Relaxed structures from a DFT study of these cases:
- an O vacancy near the interface of amorphous Al2O3 on amorphous InGa3Zn2O8
- an O vacancy with added 2 H near the interface of amorphous Al2O3 on amorphous InGa3Zn2O8

They can include metastable forms and reference structures, such as a clean host or a free molecule. Learned potentials proposed many of the starting structures, and made any amorphous part.

A periodic cell (Al52Ga30H2In10O157Zn20, charge +2), relaxed in r2SCAN:
271
Lattice="11 0 0 0 11 0 0 0 25.3497" pbc="T T T"
Ga 8.356 3.91 0.243
O 7.872 9.389 0.22
O 0.285 9.92 0.287
In 2.514 3.918 0.442
Zn 7.565 0.336 0.725
Zn 3.61 0.692 0.712
O 5.589 7.194 0.662
Ga 9.591 9.107 0.929
Ga 5.543 5.241 0.96
Ga 3.454 7.357 0.998
O 8.952 5.476 1.139
O 5.82 3.213 1.216
O 3.688 5.48 1.165
O 1.53 7.741 1.195
In 10.991 6.208 1.261
O 8.975 2.834 1.627
O 3.006 2.313 1.678
Zn 10.92 2.884 1.712
O 3.308 10.09 1.711
O 0.365 1.006 1.782
Zn 1.453 9.72 1.899
O 8.985 10.571 2.133
O 6.27 0.372 2.189
O 0.791 4.476 2.324
O 9.864 7.808 2.32
Ga 6.043 2.114 2.631
Zn 8.302 6.418 2.749
O 6.02 5.53 2.79
O 3.951 7.825 2.776
O 7.257 8.018 3.063
Ga 10.281 0.398 3.166
Zn 8.686 3.7 3.283
Ga 5.634 7.299 3.344
Ga 3.876 9.872 3.429
Ga 2.829 2.039 3.456
In 7.293 10.027 3.458
O 0.379 9.852 3.587
O 4.648 2.575 3.864
Zn 4.771 4.604 3.887
O 0.951 6.737 3.855
Ga 10.716 8.094 3.94
O 7.269 2.485 3.965
O 2.901 0.365 4.102
Ga 1.268 4.835 4.068
O 10 1.889 4.279
O 8.726 5.27 4.305
Zn 2.793 7.159 4.303
O 5.433 9.786 4.393
O 1.754 2.966 4.58
O 3.11 5.236 4.683
O 8.657 10.72 4.916
O 2.962 8.929 5.023
Zn 1.628 10.38 5.077
Ga 8.312 1.561 5.223
O 5.189 7.24 5.167
Ga 5.492 2.486 5.558
O 5.897 4.296 5.617
O 10.035 8.028 5.611
Zn 10.707 2.938 5.829
O 0.515 4.729 5.81
Ga 4.633 8.875 5.953
O 6.662 1.197 6.147
In 7.806 5.026 6.196
Zn 4.798 5.875 6.398
O 8.76 2.907 6.522
In 2.442 3.896 6.509
Zn 10.739 6.36 6.544
O 0.596 10.347 6.645
O 4.04 2.461 6.724
In 9.097 9.592 6.651
O 4.532 10.464 6.983
O 7.066 9.179 7.171
O 0.938 2.502 7.416
O 1.346 7.063 7.418
Ga 6.309 10.834 7.378
O 9.179 5.816 7.491
Zn 1.534 0.65 7.671
O 6.312 6.018 7.653
Ga 0.907 8.778 7.664
O 3.644 5.105 7.757
O 4.211 8.052 7.756
O 8.799 0.255 8.073
O 10.164 8.863 8.348
Ga 4.42 1.923 8.431
In 7.989 2.22 8.478
Ga 3.851 9.793 8.649
O 6.088 1.165 8.716
Zn 2.873 6.745 8.65
In 6.16 7.849 8.725
O 3.106 0.747 8.851
Ga 5.408 4.838 8.919
O 2.038 9.476 8.896
O 7.085 3.996 9.089
Ga 0.307 2.721 9.164
Zn 8.771 5.062 9.172
O 0.214 0.88 9.649
O 9.615 3.243 9.583
O 5.451 9.7 9.637
O 4.456 3.293 9.661
Ga 9.531 7.948 9.744
O 1.524 3.925 9.844
Ga 9.55 10.995 9.78
O 7.78 7.508 9.944
O 4.876 6.311 9.968
Zn 1.858 0.021 10.288
O 10.004 6.28 10.404
Zn 6.266 0.24 10.57
O 8.177 1.043 10.561
O 2.151 6.899 10.617
Ga 3.014 3.28 10.781
O 9.82 9.48 10.891
In 0.732 5.403 11.154
O 2.936 9.825 11.305
O 2.402 1.68 11.474
Zn 8.181 6.426 11.51
In 9.079 2.638 11.735
Ga 4.273 6.292 11.691
Ga 2.159 8.308 11.849
O 3.344 4.646 12.007
O 5.296 1.008 12.074
O 8.068 4.562 12.068
O 10.861 3.65 12.196
Zn 3.68 0.116 12.521
O 6.038 6.494 12.53
O 10.324 1.04 12.726
Ga 9.827 9.106 12.71
Ga 1.099 1.408 12.801
O 3.535 7.53 12.9
O 8.445 7.83 12.886
O 0.585 8.328 12.947
Al 6.791 4.971 13.162
O 0.834 5.7 13.247
Ga 6.178 1.917 13.38
O 5.647 3.683 13.435
O 8 1.939 13.496
Ga 6.711 8.13 13.547
O 1.994 10.98 13.568
Zn 3.732 3.952 13.746
H 9.478 4.588 13.713
O 6.484 9.922 13.735
Al 0.479 4.086 13.817
O 1.639 2.751 13.924
Al 0.692 7.092 14.264
O 9.652 10.01 14.294
Ga 9.315 0.911 14.415
H 9.632 4.588 14.457
O 7.332 5.673 14.697
Al 3.735 7.545 14.708
O 4.135 5.708 14.953
O 5.532 1.387 15.098
O 5.69 7.616 15.091
O 3.38 9.288 15.144
O 10.232 7.23 15.232
Al 1.996 10.445 15.23
Al 6.441 10.802 15.242
O 2.09 6.938 15.286
O 10.362 2.208 15.476
O 3.315 3.435 15.626
O 0.939 4.383 15.595
Al 5.759 5.828 15.705
Al 8.623 6.489 15.728
Al 1.61 2.619 15.789
Al 2.559 5.253 15.846
Al 9.891 8.982 15.752
O 8.051 0.283 15.878
O 8.232 8.252 16.048
O 2.177 0.981 16.095
O 0.578 9.643 16.057
Al 4.819 2.665 16.213
O 5.774 4.158 16.488
O 5.744 9.816 16.508
Al 9.572 3.295 16.608
O 8.94 4.956 16.602
Al 6.58 8.248 16.791
Al 4.098 9.328 16.789
O 7.921 2.701 17.02
O 6.842 6.367 17.119
O 4.252 7.628 17.148
Al 7.304 4.35 17.352
Al 7.94 1.016 17.508
O 2.71 5.334 17.598
O 2.852 10.161 17.584
O 4.341 1.888 17.689
O 1.505 2.678 17.759
Al 1.106 9.568 17.82
Al 2.696 0.977 17.946
Al 3.011 6.991 18.21
O 1.501 7.878 18.206
O 10.117 3.321 18.284
O 10.339 9.049 18.305
O 6.547 0.482 18.4
O 9.45 0.73 18.412
Al 1.489 4.37 18.473
O 6.966 8.497 18.508
O 0.978 0.247 18.598
O 0.213 5.564 18.576
Al 10.96 1.798 18.654
Al 7.369 6.785 18.935
O 7.617 4.737 19.049
O 9.125 6.735 18.979
Al 10.875 7.336 18.961
Al 9.563 4.935 19.078
Al 5.188 1.466 19.251
Al 9.571 10.224 19.406
O 4.737 9.308 19.591
Al 6.446 9.949 19.551
O 3.423 0.872 19.696
O 3.558 6.756 19.841
O 6.047 2.848 20.138
O 6.058 6.388 20.069
O 2.07 4.24 20.16
O 0.587 1.931 20.301
O 8.082 10.154 20.27
Al 1.113 0.161 20.513
Al 6.214 4.645 20.552
Al 4.992 7.799 20.611
O 2.144 9.695 20.575
O 5.74 0.403 20.684
O 0.3 7.388 20.684
Al 3.842 10.386 20.723
O 9.897 4.656 20.772
O 10.543 10.386 20.827
Al 3.081 5.505 20.958
Al 1.444 3.019 21.327
O 4.498 4.564 21.431
O 6.385 8.677 21.395
Al 6.66 1.75 21.509
Al 1.805 8.143 21.563
Al 0.172 5.79 21.653
O 3.705 8.27 21.865
Al 7.733 9.604 21.922
O 8.336 2.337 21.971
O 7.271 4.871 22.033
O 1.934 6.277 22.031
Al 8.918 4.163 22.185
O 1.137 0.416 22.3
O 2.815 2.428 22.298
O 0.591 4.019 22.453
O 3.991 10.903 22.522
Al 10.73 10.21 22.633
Al 4.25 3.365 22.708
O 9.204 9.063 22.74
O 9.885 6.018 22.845
O 7.203 0.127 22.855
O 5.726 2.42 22.871
O 0.905 8.837 23.046
Al 2.594 0.816 23.1
O 5.092 6.435 23.303
Al 6.65 5.783 23.438
Al 8.557 1.405 23.493
Al 4.291 7.942 23.478
Al 5.469 10.838 23.54
Al 9.338 7.48 23.58
O 10.048 0.504 23.893
O 9.329 3.709 23.945
O 7.65 7.137 24.016
Al 0.089 3.992 24.11
O 5.513 9.15 24.075
O 4.132 3.507 24.455
O 2.974 8.044 24.634
O 2.162 0.567 24.744
Al 5.774 2.599 24.801
O 6.698 4.604 24.818
Al 1.142 8.407 24.798
O 5.179 0.871 24.931
O 7.588 1.931 24.889
O 0.973 5.197 25.018
O 10.351 7.725 25.01
O 0.573 2.621 25.11
Al 6.666 8.216 25.062
Al 0.456 0.777 25.267

A periodic cell (Al52Ga30H2In10O157Zn20, charge +2), relaxed in r2SCAN:
271
Lattice="11 0 0 0 11 0 0 0 25.3497" pbc="T T T"
Ga 8.358 3.901 0.238
O 7.865 9.381 0.229
O 0.279 9.906 0.285
In 2.518 3.909 0.429
Zn 7.54 0.325 0.726
Zn 3.599 0.691 0.69
O 5.608 7.19 0.727
Ga 9.583 9.098 0.929
Ga 5.544 5.23 0.963
Ga 3.44 7.341 1.003
O 5.8 3.196 1.215
O 3.686 5.468 1.171
O 8.94 5.462 1.166
O 1.517 7.726 1.2
In 10.976 6.195 1.253
O 8.975 2.823 1.624
O 2.991 2.306 1.681
Zn 10.924 2.881 1.688
O 3.297 10.111 1.728
O 0.364 1 1.756
Zn 1.45 9.701 1.891
O 6.264 0.363 2.207
O 8.973 10.557 2.152
O 0.77 4.474 2.34
O 9.858 7.802 2.329
Ga 6.032 2.109 2.637
O 6.011 5.51 2.805
Zn 8.296 6.423 2.76
O 3.931 7.83 2.78
Ga 10.288 0.4 3.136
O 7.251 8.01 3.116
Zn 8.676 3.711 3.264
Ga 5.618 7.287 3.322
Ga 3.868 9.884 3.443
Ga 2.815 2.035 3.46
In 7.286 10.022 3.486
O 0.37 9.848 3.581
O 4.638 2.57 3.879
Zn 4.756 4.6 3.9
O 0.939 6.733 3.893
O 7.265 2.488 3.965
Ga 10.704 8.093 3.953
O 2.89 0.37 4.131
Ga 1.252 4.831 4.084
O 10.006 1.859 4.279
O 8.729 5.266 4.312
Zn 2.789 7.153 4.312
O 5.417 9.806 4.426
O 1.742 2.957 4.599
O 3.097 5.225 4.699
O 2.941 8.929 5.035
O 8.618 10.713 4.974
Zn 1.596 10.366 5.067
Ga 8.312 1.563 5.212
O 5.154 7.241 5.158
Ga 5.473 2.491 5.575
O 5.891 4.295 5.64
O 10.069 8.063 5.649
Zn 10.733 2.905 5.826
O 0.516 4.716 5.84
Ga 4.604 8.869 5.964
O 6.663 1.228 6.182
In 7.815 5.016 6.2
Zn 4.808 5.887 6.41
O 8.781 2.897 6.512
In 2.442 3.904 6.531
Zn 10.752 6.365 6.558
In 9.114 9.616 6.71
O 0.624 10.373 6.679
O 4.029 2.447 6.761
O 4.512 10.459 7.012
O 7.084 9.204 7.223
O 0.948 2.468 7.446
O 1.358 7.07 7.439
Ga 6.287 10.84 7.366
O 9.182 5.824 7.489
Zn 1.679 0.665 7.6
O 6.324 6.037 7.661
Ga 0.913 8.787 7.678
O 3.661 5.105 7.774
O 4.225 8.048 7.779
O 8.842 0.267 8.174
O 10.186 8.867 8.4
Ga 4.446 1.932 8.473
In 7.999 2.219 8.453
O 6.105 1.145 8.741
Zn 2.877 6.74 8.67
Ga 3.866 9.772 8.691
In 6.19 7.849 8.751
O 3.127 0.757 8.901
Ga 5.422 4.848 8.92
O 2.048 9.486 8.906
O 7.094 3.993 9.053
Ga 0.314 2.704 9.194
Zn 8.791 5.067 9.168
O 9.607 3.238 9.566
O 4.484 3.306 9.696
O 5.453 9.671 9.687
O 1.532 3.943 9.825
Ga 9.562 7.961 9.807
Ga 9.538 0.014 9.897
O 0.181 0.93 9.868
O 4.892 6.311 9.987
O 7.809 7.503 9.983
Zn 1.83 0.001 10.287
O 10.036 6.272 10.437
Zn 6.28 0.209 10.58
O 8.155 1.052 10.687
O 2.164 6.896 10.654
Ga 3.012 3.308 10.775
O 9.819 9.481 10.988
In 0.764 5.383 11.216
O 2.934 9.82 11.308
O 2.412 1.726 11.507
Zn 8.248 6.412 11.544
In 9.082 2.685 11.728
Ga 4.279 6.31 11.705
Ga 2.182 8.305 11.89
O 8.035 4.537 12.046
O 3.299 4.678 12.015
O 5.265 0.986 12.057
O 10.926 3.552 12.136
Zn 3.591 0.178 12.491
O 6.055 6.513 12.545
Ga 1.024 1.536 12.763
Ga 9.851 9.071 12.819
O 10.23 1.105 12.9
O 3.534 7.501 12.949
O 8.482 7.783 12.961
O 0.616 8.302 12.981
Al 6.792 4.993 13.16
O 0.615 5.648 13.321
Ga 6.031 1.932 13.362
O 5.615 3.714 13.419
O 1.895 0.041 13.508
O 7.915 2.055 13.636
Ga 6.733 8.14 13.566
O 6.572 9.943 13.738
Zn 3.686 4.027 13.76
Al 0.22 4.044 13.893
O 1.505 2.803 13.992
H 7.987 2.753 14.311
Al 0.683 7.073 14.293
O 9.744 9.923 14.442
H 9.676 3.9 14.555
Ga 9.571 0.782 14.651
O 7.377 5.611 14.72
Al 3.738 7.497 14.785
O 4.153 5.673 15.005
O 5.535 1.391 15.094
O 5.72 7.594 15.088
O 3.385 9.286 15.092
Al 2.024 10.457 15.142
Al 6.493 10.821 15.245
O 2.084 6.837 15.276
O 10.303 7.244 15.335
O 3.275 3.43 15.608
Al 5.785 5.792 15.728
Al 8.694 6.496 15.672
O 10.618 1.912 15.815
Al 1.56 2.497 15.817
O 0.802 4.282 15.804
O 8.101 0.334 15.867
Al 2.516 5.174 15.897
O 2.352 0.934 16.048
O 8.247 8.221 16.036
Al 9.976 8.941 16
O 0.701 9.644 16.045
Al 4.802 2.681 16.201
Al 9.924 3.535 16.419
O 5.855 4.1 16.467
O 5.767 9.812 16.478
O 9.033 5.113 16.729
Al 6.608 8.23 16.745
Al 4.108 9.342 16.733
O 8.195 2.807 16.855
O 4.139 7.623 17.043
O 6.774 6.368 17.145
Al 7.424 4.354 17.299
Al 8.047 1.164 17.457
O 2.641 5.306 17.629
O 4.389 1.92 17.685
O 2.956 10.169 17.651
O 1.621 2.58 17.767
Al 1.21 9.606 17.78
Al 2.767 0.997 17.94
O 10.259 9.091 18.079
O 10.371 3.441 18.207
Al 2.959 6.978 18.188
O 1.479 7.931 18.227
O 6.627 0.593 18.318
O 9.466 0.79 18.445
Al 1.326 4.321 18.429
O 6.946 8.525 18.458
O 0.997 0.213 18.575
Al 0.014 1.792 18.566
O 0.202 5.677 18.583
Al 7.349 6.81 18.913
O 7.651 4.729 19.016
Al 9.556 5.013 19.022
O 9.095 6.821 19.035
Al 10.849 7.392 18.956
Al 5.229 1.53 19.234
Al 9.555 10.231 19.341
Al 6.472 10.041 19.408
O 4.814 9.326 19.636
O 3.481 0.907 19.686
O 3.56 6.775 19.804
O 6.068 2.887 20.137
O 1.998 4.235 20.116
O 6.059 6.395 20.052
O 8.067 10.079 20.224
O 0.579 1.902 20.257
Al 1.099 0.143 20.483
Al 6.22 4.668 20.545
O 5.812 0.435 20.62
Al 5.016 7.807 20.637
O 2.188 9.715 20.575
O 9.886 4.678 20.72
O 0.283 7.458 20.674
Al 3.871 10.426 20.693
O 10.548 10.319 20.76
Al 3.047 5.492 20.878
Al 1.407 3.012 21.291
O 4.473 4.58 21.405
Al 6.672 1.781 21.504
Al 1.82 8.144 21.547
Al 0.147 5.812 21.592
O 6.378 8.559 21.563
O 3.698 8.218 21.878
Al 7.712 9.566 21.895
O 8.346 2.34 21.981
O 7.271 4.877 22.031
O 1.905 6.26 21.968
Al 8.942 4.192 22.173
O 1.115 0.399 22.27
O 2.79 2.432 22.273
O 0.534 3.995 22.425
O 4.014 10.917 22.49
Al 10.722 10.18 22.596
Al 4.229 3.375 22.686
O 9.198 9.057 22.721
O 7.196 0.106 22.839
O 9.868 6.028 22.799
O 5.716 2.438 22.855
O 0.91 8.829 23.038
Al 2.584 0.807 23.059
Al 6.653 5.772 23.449
O 5.077 6.391 23.406
Al 8.543 1.365 23.48
Al 4.292 7.914 23.488
Al 5.47 10.81 23.542
Al 9.326 7.476 23.566
O 10.045 0.481 23.873
O 9.325 3.751 23.954
O 7.653 7.117 24.048
Al 0.089 3.98 24.094
O 5.477 9.14 24.131
O 4.117 3.49 24.441
O 2.964 8.023 24.642
O 2.161 0.551 24.71
Al 5.77 2.597 24.785
O 6.696 4.581 24.827
Al 1.133 8.393 24.79
O 5.182 0.864 24.921
O 7.589 1.914 24.879
O 0.97 5.182 25.015
O 10.343 7.711 25.002
O 0.571 2.606 25.092
Al 6.657 8.201 25.078
Al 0.453 0.76 25.238

A periodic cell (Al52Ga30H2In10O157Zn20, charge +1, net moment 1 μB), relaxed in r2SCAN:
271
Lattice="11 0 0 0 11 0 0 0 25.3497" pbc="T T T"
Ga 8.355 3.933 0.241
O 7.88 9.391 0.205
O 0.285 9.914 0.285
In 2.509 3.916 0.452
O 5.573 7.186 0.612
Zn 7.579 0.339 0.738
Zn 3.6 0.688 0.714
Ga 9.592 9.104 0.93
Ga 5.539 5.24 0.96
Ga 3.46 7.361 0.989
O 8.951 5.5 1.122
O 5.819 3.218 1.213
O 3.685 5.482 1.15
O 1.537 7.742 1.183
In 0.001 6.207 1.273
O 8.979 2.855 1.614
O 3.007 2.308 1.68
Zn 10.921 2.874 1.729
O 3.307 10.079 1.702
O 0.359 0.995 1.782
Zn 1.45 9.717 1.906
O 8.988 10.572 2.127
O 6.274 0.375 2.191
O 0.809 4.467 2.317
O 9.871 7.813 2.32
Ga 6.047 2.12 2.634
Zn 8.302 6.426 2.749
O 6.02 5.543 2.78
O 3.961 7.824 2.766
O 7.25 8.036 3.017
Ga 10.278 0.392 3.184
Zn 8.709 3.702 3.292
Ga 5.641 7.309 3.355
Ga 3.88 9.869 3.424
Ga 2.839 2.044 3.466
In 7.301 10.036 3.475
O 0.387 9.85 3.594
O 0.956 6.734 3.825
O 7.285 2.495 3.947
O 4.657 2.579 3.869
Zn 4.789 4.611 3.904
Ga 10.72 8.09 3.95
O 2.904 0.361 4.091
Ga 1.281 4.832 4.071
O 10.01 1.919 4.257
O 8.729 5.287 4.298
Zn 2.796 7.158 4.297
O 5.437 9.782 4.391
O 1.765 2.972 4.587
O 3.118 5.245 4.678
O 8.698 10.735 4.905
O 2.974 8.927 5.016
Zn 1.639 10.377 5.088
Ga 8.32 1.576 5.213
O 5.206 7.244 5.169
Ga 5.488 2.491 5.576
O 5.909 4.299 5.619
O 10.054 8.039 5.625
Zn 10.712 2.948 5.845
O 0.523 4.744 5.81
Ga 4.64 8.877 5.962
O 6.666 1.188 6.12
In 7.827 5.04 6.209
Zn 4.823 5.881 6.407
O 8.765 2.918 6.507
In 2.443 3.912 6.537
Zn 10.764 6.375 6.573
O 4.038 2.459 6.742
In 9.132 9.618 6.676
O 0.64 10.354 6.677
O 4.541 10.473 6.988
O 7.093 9.196 7.174
O 0.937 2.515 7.429
O 1.376 7.071 7.444
Ga 6.321 10.844 7.374
O 9.202 5.83 7.506
Zn 1.576 0.688 7.667
O 6.34 6.043 7.651
Ga 0.939 8.789 7.706
O 3.677 5.111 7.767
O 4.241 8.063 7.756
O 8.831 0.27 8.111
O 10.194 8.874 8.375
Ga 4.441 1.935 8.453
In 8.011 2.233 8.477
O 6.111 1.167 8.716
Zn 2.918 6.757 8.658
In 6.202 7.862 8.739
Ga 3.877 9.799 8.663
O 3.126 0.751 8.877
Ga 5.436 4.853 8.925
O 2.075 9.452 8.953
O 7.103 4.011 9.066
Ga 0.317 2.739 9.195
Zn 8.805 5.065 9.185
O 9.614 3.246 9.57
O 0.234 0.905 9.72
O 4.493 3.301 9.686
O 5.469 9.701 9.657
Ga 9.564 0.022 9.831
O 1.57 3.947 9.814
Ga 9.556 7.973 9.78
O 4.9 6.327 9.973
O 7.807 7.523 9.989
Zn 1.871 0.021 10.306
O 10.052 6.306 10.436
Zn 6.292 0.24 10.581
O 8.181 1.055 10.622
O 2.245 6.909 10.682
Ga 3.035 3.3 10.781
O 9.835 9.495 10.946
In 0.789 5.415 11.161
O 2.961 9.859 11.353
O 2.442 1.717 11.529
Zn 8.258 6.415 11.534
Ga 4.228 6.329 11.678
In 9.049 2.663 11.78
Ga 2.184 8.346 11.896
O 8.018 4.555 12.026
O 3.329 4.667 12.019
O 5.338 1.015 12.104
O 10.88 3.638 12.057
Zn 3.688 0.179 12.536
O 6.01 6.508 12.555
O 10.321 1.1 12.814
Ga 1.101 1.468 12.808
Ga 9.827 9.098 12.761
O 3.523 7.53 12.966
O 8.458 7.798 12.957
O 0.609 8.332 12.983
Al 6.781 4.979 13.148
O 0.766 5.659 13.301
Ga 6.206 1.929 13.405
O 5.642 3.688 13.462
Ga 6.683 8.114 13.536
O 1.995 0.039 13.591
O 8.023 1.978 13.653
Al 0.221 4.07 13.75
Zn 3.724 4 13.754
O 6.49 9.905 13.759
O 1.475 2.83 13.987
Al 0.712 7.081 14.269
O 9.674 10.007 14.35
Ga 9.41 0.923 14.512
H 9.765 4.078 14.519
O 7.337 5.644 14.703
Al 3.726 7.516 14.772
O 4.123 5.684 15.002
O 5.565 1.402 15.146
O 5.694 7.594 15.115
O 10.273 7.247 15.246
O 3.362 9.268 15.176
Al 2.002 10.443 15.227
O 2.074 6.871 15.327
Al 6.453 10.79 15.259
O 3.256 3.423 15.619
Al 8.673 6.491 15.611
Al 5.758 5.806 15.708
O 10.534 2.011 15.751
Al 1.54 2.525 15.803
Al 9.912 8.975 15.81
O 8.06 0.274 15.918
O 0.841 4.322 15.879
Al 2.534 5.197 15.903
H 7.549 2.533 15.957
O 2.269 0.954 16.111
O 8.24 8.212 16.053
O 0.608 9.64 16.079
Al 4.771 2.667 16.229
Al 10.134 3.7 16.345
O 5.801 4.124 16.468
O 5.748 9.8 16.518
O 8.968 5.047 16.633
Al 6.584 8.219 16.781
Al 4.097 9.329 16.812
O 7.858 2.684 16.868
O 4.223 7.624 17.145
O 6.78 6.334 17.16
Al 7.358 4.425 17.311
Al 7.977 0.995 17.536
O 2.749 5.312 17.645
O 2.872 10.148 17.65
O 4.341 1.902 17.723
O 1.545 2.634 17.813
Al 1.126 9.561 17.838
Al 2.701 0.974 17.974
O 10.098 3.349 18.142
Al 3.013 6.982 18.233
O 1.495 7.863 18.223
O 10.324 9.04 18.28
O 6.56 0.493 18.403
O 9.433 0.742 18.469
Al 1.512 4.345 18.489
O 6.969 8.491 18.501
O 0.956 0.239 18.586
Al 10.936 1.819 18.572
O 0.229 5.547 18.587
Al 7.371 6.785 18.934
O 7.634 4.673 19.03
O 9.123 6.713 19.005
Al 10.867 7.317 18.964
Al 9.564 4.902 19.051
Al 5.188 1.457 19.272
Al 9.572 10.211 19.411
O 4.745 9.289 19.6
Al 6.447 9.942 19.55
O 3.424 0.855 19.723
O 3.569 6.75 19.865
O 6.073 6.367 20.067
O 6.054 2.83 20.151
O 2.066 4.234 20.183
O 0.544 1.945 20.261
O 8.082 10.125 20.27
Al 1.09 0.177 20.489
Al 6.222 4.623 20.546
Al 5.006 7.779 20.63
O 2.112 9.692 20.56
O 5.76 0.386 20.686
O 0.291 7.382 20.685
Al 3.817 10.341 20.736
O 9.903 4.626 20.752
O 10.539 10.373 20.829
Al 3.084 5.493 20.976
Al 1.414 2.998 21.322
O 4.502 4.542 21.427
O 6.394 8.653 21.407
Al 6.671 1.732 21.518
Al 0.169 5.776 21.642
Al 1.791 8.145 21.559
O 3.696 8.316 21.855
Al 7.733 9.596 21.928
O 8.341 2.333 21.974
O 7.274 4.86 22.027
O 1.932 6.281 22.033
Al 8.926 4.163 22.181
O 1.127 0.44 22.276
O 2.8 2.429 22.294
O 0.578 4.011 22.454
O 3.985 10.908 22.52
Al 10.729 10.215 22.631
Al 4.247 3.345 22.703
O 9.207 9.06 22.741
O 9.867 6.012 22.818
O 7.207 0.126 22.852
O 5.72 2.398 22.872
O 0.908 8.85 23.043
Al 2.584 0.817 23.091
O 5.095 6.462 23.216
Al 6.641 5.788 23.419
Al 8.562 1.411 23.501
Al 4.293 7.962 23.466
Al 5.465 10.853 23.538
Al 9.337 7.473 23.575
O 10.051 0.503 23.892
O 9.328 3.706 23.945
O 7.645 7.137 24.004
Al 0.089 3.979 24.116
O 5.516 9.162 24.069
O 4.128 3.506 24.448
O 2.975 8.042 24.62
O 2.154 0.557 24.734
Al 5.77 2.598 24.804
O 6.689 4.61 24.803
Al 1.142 8.407 24.795
O 5.168 0.874 24.933
O 7.582 1.926 24.889
O 0.967 5.193 25.015
O 10.357 7.718 24.999
O 0.575 2.612 25.113
Al 6.67 8.223 25.054
Al 0.455 0.771 25.276
